Relaxed structures: Fm-3m K2SiF6(111) on C2/m In2Ge2O7(110)

3 cells of K2SiF6(111) on 3 of In2Ge2O7(110), with [10-1] along [1-10]; the film is strained by +3.2% and −3.0% in the plane and +0.2% along its normal. The learned potential PET-MAD placed the film on the substrate, for up to three pairs of terminations. DFT then relaxed up to 6 Å on each side of the interface, with the rest of the substrate held and the rest of the film rigid, and the same atoms of each slab alone.

The interface (72 F, 24 Ge, 24 In, 24 K, 84 O and 12 Si atoms), relaxed in r2SCAN+rVV10:
240
Lattice="-0.714 5.485 0 -14.8155 0 0 0 0 51.84" pbc="T T F"
O -14.989 2.613 6.712
O -10.051 2.613 6.712
O -5.112 2.613 6.712
O -11.846 0.142 6.971
O -6.907 0.142 6.971
O -1.969 0.142 6.971
In -13.558 3.894 7.493
In -8.619 3.894 7.493
In -3.681 3.894 7.493
Ge -11.021 1.515 7.692
Ge -6.083 1.515 7.692
Ge -1.144 1.515 7.692
O -12.19 2.593 8.517
O -7.251 2.593 8.517
O -2.313 2.593 8.517
O -14.847 0.961 8.928
O -9.908 0.961 8.928
O -4.97 0.961 8.928
O -14.202 4.074 9.465
O -9.264 4.074 9.465
O -4.325 4.074 9.465
Ge -15.125 5.358 10.216
Ge -10.187 5.358 10.216
Ge -5.248 5.358 10.216
In -12.749 2.867 10.588
In -7.81 2.867 10.588
In -2.872 2.867 10.588
O -11.592 4.682 11.015
O -6.653 4.682 11.015
O -1.715 4.682 11.015
O -13.474 0.969 11.215
O -8.535 0.969 11.215
O -3.597 0.969 11.215
O -11.312 2.071 12.1
O -6.374 2.071 12.1
O -1.435 2.071 12.1
O -13.949 3.906 12.084
O -9.011 3.906 12.084
O -4.072 3.906 12.084
In -12.019 0.142 12.626
In -7.081 0.142 12.626
In -2.142 0.142 12.626
Ge -10.341 3.225 13.002
Ge -5.402 3.225 13.002
Ge -0.464 3.225 13.002
O -11.312 4.422 13.845
O -6.374 4.422 13.845
O -1.435 4.422 13.845
O -14.488 2.309 14.235
O -9.55 2.309 14.235
O -4.611 2.309 14.235
O -12.726 0.197 14.625
O -7.787 0.197 14.625
O -2.849 0.197 14.625
Ge -13.697 1.394 15.468
Ge -8.759 1.394 15.468
Ge -3.82 1.394 15.468
In -12.019 4.477 15.844
In -7.081 4.477 15.844
In -2.142 4.477 15.844
O -10.089 0.713 16.386
O -5.151 0.713 16.386
O -0.212 0.713 16.386
O -12.726 2.547 16.37
O -7.787 2.547 16.37
O -2.849 2.547 16.37
O -12.521 0.009 17.334
O -7.582 0.009 17.334
O -2.644 0.009 17.334
O -10.598 3.659 17.35
O -5.66 3.659 17.35
O -0.721 3.659 17.35
In -11.305 1.73 17.876
In -6.367 1.73 17.876
In -1.428 1.73 17.876
Ge -14.565 4.813 18.252
Ge -9.627 4.813 18.252
Ge -4.688 4.813 18.252
O -14.823 0.525 19.095
O -9.884 0.525 19.095
O -4.946 0.525 19.095
O -13.774 3.897 19.485
O -8.836 3.897 19.485
O -3.897 3.897 19.485
O -12.012 1.784 19.875
O -7.073 1.784 19.875
O -2.135 1.784 19.875
Ge -12.983 2.982 20.718
Ge -8.045 2.982 20.718
Ge -3.106 2.982 20.718
In -10.591 0.58 21.094
In -5.652 0.58 21.094
In -0.714 0.58 21.094
O -14.313 2.301 21.636
O -9.375 2.301 21.636
O -4.437 2.301 21.636
O -12.012 4.135 21.62
O -7.073 4.135 21.62
O -2.135 4.135 21.62
O -4.904 5.235 22.431
O -14.8 5.237 22.456
O -9.849 5.243 22.493
O -11.741 1.548 22.696
O -6.786 1.529 22.72
O -1.859 1.571 22.671
In -10.542 3.335 23.134
In -5.609 3.345 23.109
In -0.647 3.336 23.145
Ge -3.246 0.833 23.434
Ge -13.141 0.831 23.471
Ge -8.197 0.842 23.508
O -14.085 2.017 24.342
O -4.189 2.042 24.279
O -9.113 2.096 24.307
O -3.409 5.075 24.525
O -13.359 5.041 24.556
O -8.473 5.152 24.726
O -11.05 3.625 25.198
O -1.18 3.587 25.221
O -6.082 3.739 25.172
Ge -12.294 4.689 25.885
Ge -2.412 4.668 25.888
Ge -7.341 4.715 25.978
In -4.827 2.363 26.22
In -9.769 2.329 26.302
In -14.711 2.291 26.354
O -10.89 0.628 26.599
O -1.037 0.593 26.682
O -5.976 0.708 26.697
O -13.235 3.62 26.915
O -3.429 3.687 26.93
O -8.196 3.529 26.957
F -9.986 2.388 28.815
F -14.759 2.12 28.855
K -7.142 1.947 29.024
K -2.857 5.435 29.087
F -9.637 0.044 29.219
F -5.175 3.827 29.226
F -4.696 0.755 29.324
F -2.203 2.809 29.257
K -12.388 3.817 29.271
F -15.194 4.423 29.295
F -11.881 1.009 29.369
F -7.365 4.796 29.376
Si -10.384 1.262 30.083
Si -0.774 2.999 30.096
Si -5.946 4.925 30.256
F -8.918 1.584 30.872
F -1.107 1.567 30.941
F -11.055 2.503 31.02
F -14.153 3.119 31.01
F -6.438 3.625 31.244
F -4.524 5.054 31.193
F -10.801 0.132 31.3
F -5.999 0.523 31.316
F -1.579 3.903 31.288
K -13.572 0.48 31.383
K -3.936 2.397 31.382
K -9.069 4.324 31.378
K -10.36 1.249 33.669
K -0.721 3.077 33.669
K -5.898 4.905 33.669
F -7.87 0.074 33.83
F -0.102 0.374 33.83
F -3.057 1.371 33.83
F -13.046 1.903 33.83
F -5.279 2.202 33.83
F -8.233 3.199 33.83
F -3.407 3.731 33.83
F -10.455 4.03 33.83
F -13.409 5.027 33.83
Si -13.553 0.609 34.813
Si -3.914 2.437 34.813
Si -9.091 4.265 34.813
F -12.189 0.842 35.797
F -4.424 1.144 35.798
F -14.412 1.674 35.797
F -2.55 2.67 35.797
F -9.6 2.972 35.798
F -4.773 3.503 35.797
F -7.726 4.498 35.797
F -14.777 4.8 35.798
F -9.95 5.331 35.797
K -7.107 1.796 35.959
K -12.283 3.624 35.959
K -2.644 5.452 35.959
K -13.573 0.639 38.243
K -3.934 2.467 38.243
K -9.111 4.296 38.243
F -6.269 0.761 38.404
F -1.444 1.293 38.404
F -8.492 1.593 38.404
F -11.446 2.59 38.404
F -6.62 3.122 38.404
F -13.668 3.421 38.404
F -1.807 4.418 38.404
F -11.797 4.95 38.404
F -4.029 5.249 38.404
Si -7.127 1.828 39.388
Si -12.304 3.656 39.388
Si -2.665 5.484 39.388
F -0.586 0.232 40.371
F -7.636 0.534 40.372
F -2.81 1.065 40.371
F -5.763 2.061 40.371
F -12.813 2.363 40.372
F -7.986 2.893 40.371
F -10.939 3.889 40.371
F -3.174 4.191 40.372
F -13.163 4.722 40.371
K -10.32 1.186 40.533
K -0.681 3.015 40.533
K -5.857 4.843 40.533
K -1.956 0.009 42.824
K -7.132 1.837 42.824
K -12.309 3.666 42.824
F -9.449 0.12 43.037
F -4.647 0.65 43.038
F -11.683 0.961 43.042
F -14.626 1.948 43.037
F -9.824 2.479 43.038
F -2.044 2.789 43.042
F -4.987 3.777 43.037
F -15 4.307 43.038
F -7.22 4.618 43.042
Si -10.316 1.184 44.033
Si -0.677 3.013 44.033
Si -5.854 4.841 44.033
F -6.013 0.428 44.989
F -8.937 1.407 44.985
F -1.171 1.708 44.99
F -11.189 2.257 44.989
F -14.113 3.235 44.985
F -6.348 3.536 44.99
F -1.55 4.085 44.989
F -4.474 5.064 44.985
F -11.524 5.364 44.99
K -13.5 0.531 45.092
K -3.861 2.359 45.092
K -9.037 4.188 45.092

The strained slab of Fm-3m K2SiF6(111) alone (72 F, 24 K and 12 Si atoms), relaxed in r2SCAN+rVV10:
108
Lattice="-0.714 5.485 0 -14.8155 0 0 0 0 30.24" pbc="T T F"
K -1.999 0.053 7.153
F -9.488 0.152 7.246
K -7.175 1.882 7.153
F -14.664 1.982 7.245
F -9.862 2.536 7.25
K -12.352 3.71 7.153
F -5.024 3.812 7.245
F -4.686 0.71 7.252
F -11.742 1.007 7.252
F -2.102 2.835 7.251
F -15.039 4.365 7.251
F -7.278 4.664 7.251
Si -10.36 1.228 8.201
Si -0.721 3.056 8.201
Si -5.897 4.885 8.202
F -6.051 0.464 9.202
F -8.992 1.448 9.196
F -1.216 1.759 9.196
F -11.225 2.294 9.201
F -14.168 3.276 9.196
F -6.392 3.587 9.195
F -1.587 4.121 9.202
F -4.53 5.105 9.197
F -11.569 5.417 9.197
K -13.545 0.573 9.398
K -3.905 2.402 9.398
K -9.082 4.23 9.398
K -10.356 1.227 11.688
K -0.717 3.055 11.688
K -5.894 4.883 11.688
F -7.866 0.052 11.849
F -0.098 0.352 11.849
F -3.052 1.349 11.849
F -13.042 1.881 11.849
F -5.274 2.18 11.849
F -8.229 3.177 11.849
F -3.403 3.709 11.849
F -10.451 4.009 11.849
F -13.405 5.005 11.849
Si -13.549 0.587 12.832
Si -3.91 2.415 12.832
Si -9.087 4.243 12.832
F -12.185 0.82 13.816
F -4.419 1.122 13.817
F -14.408 1.653 13.816
F -2.546 2.648 13.816
F -9.596 2.95 13.817
F -4.769 3.481 13.816
F -7.722 4.476 13.816
F -14.772 4.779 13.817
F -9.946 5.309 13.816
K -7.103 1.774 13.978
K -12.279 3.602 13.978
K -2.64 5.431 13.978
K -13.569 0.617 16.263
K -3.93 2.446 16.263
K -9.107 4.274 16.263
F -6.265 0.739 16.423
F -1.44 1.271 16.423
F -8.487 1.571 16.423
F -11.442 2.568 16.423
F -6.616 3.1 16.423
F -13.664 3.399 16.423
F -1.803 4.396 16.423
F -11.793 4.928 16.423
F -4.025 5.228 16.423
Si -7.123 1.806 17.407
Si -12.3 3.634 17.407
Si -2.661 5.462 17.407
F -0.582 0.21 18.39
F -7.632 0.512 18.391
F -2.806 1.043 18.39
F -5.759 2.039 18.39
F -12.809 2.341 18.391
F -7.982 2.871 18.39
F -10.935 3.867 18.39
F -3.17 4.169 18.391
F -13.159 4.7 18.39
K -10.316 1.164 18.552
K -0.677 2.993 18.552
K -5.853 4.821 18.552
K -7.128 1.815 20.843
K -12.305 3.644 20.843
K -2.666 5.472 20.843
F -9.445 0.098 21.056
F -4.643 0.629 21.057
F -11.679 0.939 21.061
F -14.621 1.927 21.056
F -9.82 2.457 21.057
F -2.04 2.768 21.061
F -4.982 3.755 21.056
F -14.996 4.285 21.057
F -7.216 4.596 21.061
Si -10.312 1.162 22.052
Si -0.673 2.991 22.052
Si -5.849 4.819 22.052
F -6.009 0.407 23.008
F -8.932 1.385 23.004
F -1.167 1.686 23.009
F -11.185 2.235 23.008
F -14.109 3.213 23.004
F -6.344 3.514 23.009
F -1.546 4.063 23.008
F -4.47 5.042 23.004
F -11.52 5.342 23.009
K -13.495 0.509 23.111
K -3.856 2.337 23.111
K -9.033 4.166 23.111
